Relaxed structures from a DFT study of C on Al's site at the antiphase boundary on (110) in AlAs (F-43m)

They can include metastable forms and reference structures, such as a clean host or a free molecule. Learned potentials proposed many of the starting structures, and made any amorphous part.

A guest at one site (Al107As108C, charge +1), relaxed in r2SCAN:
216
Lattice="0 11.3577 0 -12.0466 0 0 0 0 36.3408" pbc="T T T"
Al -10.039 3.053 0.908
Al -6.023 3.051 0.907
Al -2.007 3.053 0.908
As -8.031 4.471 0.893
As -4.016 4.471 0.893
As 0 4.473 0.899
Al -10.04 8.73 0.907
Al -6.023 8.733 0.906
Al -2.007 8.73 0.907
As 0 10.15 0.893
As -8.032 10.15 0.894
As -4.014 10.15 0.894
Al -8.033 0.214 2.895
Al -4.014 0.214 2.895
Al 0 0.214 2.893
As -10.04 1.633 2.933
As -6.023 1.63 2.931
As -2.007 1.633 2.933
Al -8.03 5.895 2.892
Al -4.016 5.895 2.892
Al 0 5.893 2.904
As -10.039 7.31 2.933
As -6.023 7.313 2.931
As -2.008 7.31 2.933
Al -10.04 3.076 4.936
Al -6.023 3.072 4.934
Al -2.007 3.076 4.936
As -8.03 4.479 4.889
As -4.017 4.479 4.889
As 0 4.483 4.913
Al -10.04 8.749 4.939
Al -2.007 8.749 4.939
Al -6.023 8.753 4.936
As -8.033 10.157 4.895
As -4.014 10.157 4.895
As 0 10.156 4.893
As -10.041 1.545 6.907
As -6.023 1.536 6.905
As -2.006 1.545 6.907
As -10.038 7.212 6.913
As -6.023 7.218 6.906
As -2.009 7.211 6.913
Al -8.035 0.081 6.995
Al -4.012 0.081 6.995
Al 0 0.083 6.991
Al -8.027 5.753 6.992
Al -4.02 5.753 6.992
Al 0 5.758 7.024
Al -8.022 4.167 8.977
Al -4.025 4.167 8.977
Al 0 4.177 9.032
Al -8.037 9.847 8.978
Al -4.01 9.847 8.978
Al 0 9.846 8.969
As -10.038 2.713 9.076
As -6.024 2.692 9.078
As -2.01 2.712 9.076
As -10.042 8.385 9.077
As -6.024 8.398 9.067
As -2.005 8.385 9.077
Al -10.042 1.165 11.017
Al -6.024 1.152 11.035
Al -2.005 1.165 11.017
Al -10.038 6.86 11.045
Al -6.024 6.89 11.041
Al -2.009 6.86 11.045
As -8.023 5.469 11.078
As -4.024 5.469 11.078
As -8.044 11.11 11.098
As -4.003 11.11 11.098
As 0 11.115 11.084
As 0 5.459 11.168
As -10.031 2.627 13.016
As -6.024 2.623 13.024
As -2.016 2.627 13.016
Al -8.023 4.047 13.052
Al -4.024 4.047 13.052
Al 0 3.998 13.145
As -10.063 8.253 13.091
As -1.984 8.253 13.091
As -6.024 8.35 13.06
Al -8.069 9.732 13.116
Al -3.978 9.732 13.116
Al 0 9.699 13.071
Al -6.024 1.231 15.051
Al -10.113 1.276 15.053
Al -1.934 1.276 15.053
As -8.015 5.472 15.054
As -4.032 5.472 15.054
Al -10.05 6.823 15.123
Al -1.997 6.823 15.123
Al -6.024 6.918 15.053
As 0 11.14 15.06
As -8.073 11.221 15.098
As -3.974 11.221 15.098
As 0 5.263 15.337
As -6.024 2.654 17.06
As -10.31 2.83 17.06
As -1.737 2.83 17.06
Al -8.077 4.097 17.06
Al -3.971 4.097 17.06
C 0 4.054 17.06
As -10.035 8.32 17.06
As -6.024 8.344 17.06
As -2.012 8.32 17.06
Al 0 9.73 17.06
Al -8.037 9.761 17.06
Al -4.01 9.761 17.06
As 0 5.263 18.782
Al -10.05 6.823 18.996
Al -1.997 6.823 18.996
As -8.073 11.221 19.021
As -3.974 11.221 19.021
Al -6.024 1.232 19.068
Al -10.113 1.276 19.067
Al -1.934 1.276 19.067
As -8.015 5.472 19.065
As -4.032 5.471 19.065
Al -6.024 6.918 19.067
As 0 11.14 19.059
Al 0 3.998 20.974
As -10.063 8.253 21.028
As -1.984 8.253 21.028
Al -8.069 9.732 21.003
Al -3.978 9.732 21.003
Al 0 9.698 21.048
As -10.031 2.627 21.104
As -6.024 2.623 21.096
As -2.016 2.627 21.104
Al -8.023 4.046 21.067
Al -4.024 4.046 21.067
As -6.024 8.35 21.06
As -8.023 5.469 23.042
As -4.024 5.469 23.042
As 0 5.459 22.952
As -8.044 11.109 23.021
As -4.003 11.109 23.022
As 0 11.114 23.035
Al -10.042 1.164 23.102
Al -6.023 1.151 23.084
Al -2.005 1.164 23.102
Al -10.038 6.859 23.074
Al -6.023 6.89 23.079
Al -2.009 6.86 23.074
As -10.038 2.712 25.043
As -6.023 2.692 25.041
As -2.009 2.712 25.043
As -10.042 8.385 25.043
As -2.005 8.385 25.043
Al -8.022 4.166 25.142
Al -4.025 4.166 25.142
Al 0 4.177 25.087
As -6.023 8.397 25.053
Al -8.037 9.847 25.142
Al -4.01 9.847 25.142
Al 0 9.845 25.151
Al -8.035 0.081 27.124
Al -4.012 0.081 27.124
Al 0 0.082 27.128
Al -8.027 5.752 27.127
Al -4.02 5.752 27.127
Al 0 5.758 27.095
As -10.041 1.545 27.212
As -6.023 1.535 27.214
As -2.006 1.545 27.212
As -10.038 7.211 27.207
As -6.023 7.217 27.214
As -2.009 7.211 27.207
Al -10.039 3.076 29.184
Al -6.023 3.071 29.185
Al -2.007 3.076 29.184
As -8.03 4.478 29.231
As -4.017 4.478 29.231
As 0 4.482 29.207
Al -10.039 8.749 29.18
Al -2.007 8.749 29.18
Al -6.023 8.753 29.184
As -8.033 10.157 29.225
As -4.013 10.157 29.225
As 0 10.156 29.227
Al -8.033 0.213 31.225
Al -4.014 0.213 31.225
Al 0 0.213 31.226
As -10.04 1.632 31.187
As -6.023 1.629 31.188
As -2.007 1.632 31.187
Al -8.03 5.894 31.228
Al -4.016 5.894 31.228
Al 0 5.892 31.215
As -10.039 7.31 31.186
As -6.023 7.313 31.189
As -2.008 7.31 31.186
Al -10.039 3.053 33.212
Al -6.023 3.051 33.212
Al -2.007 3.053 33.212
As -8.031 4.471 33.226
As -4.016 4.471 33.226
As 0 4.473 33.22
Al -10.04 8.73 33.212
Al -6.023 8.733 33.213
Al -2.007 8.73 33.212
As 0 10.15 33.226
As -8.032 10.15 33.226
As -4.014 10.15 33.226
Al -8.032 0.213 35.23
Al -4.014 0.213 35.23
Al 0 0.213 35.23
As -10.04 1.635 35.23
As -6.023 1.632 35.23
As -2.007 1.635 35.23
Al -8.031 5.891 35.23
Al -4.016 5.891 35.23
Al 0 5.89 35.23
As -10.039 7.311 35.23
As -6.023 7.313 35.23
As -2.008 7.311 35.23
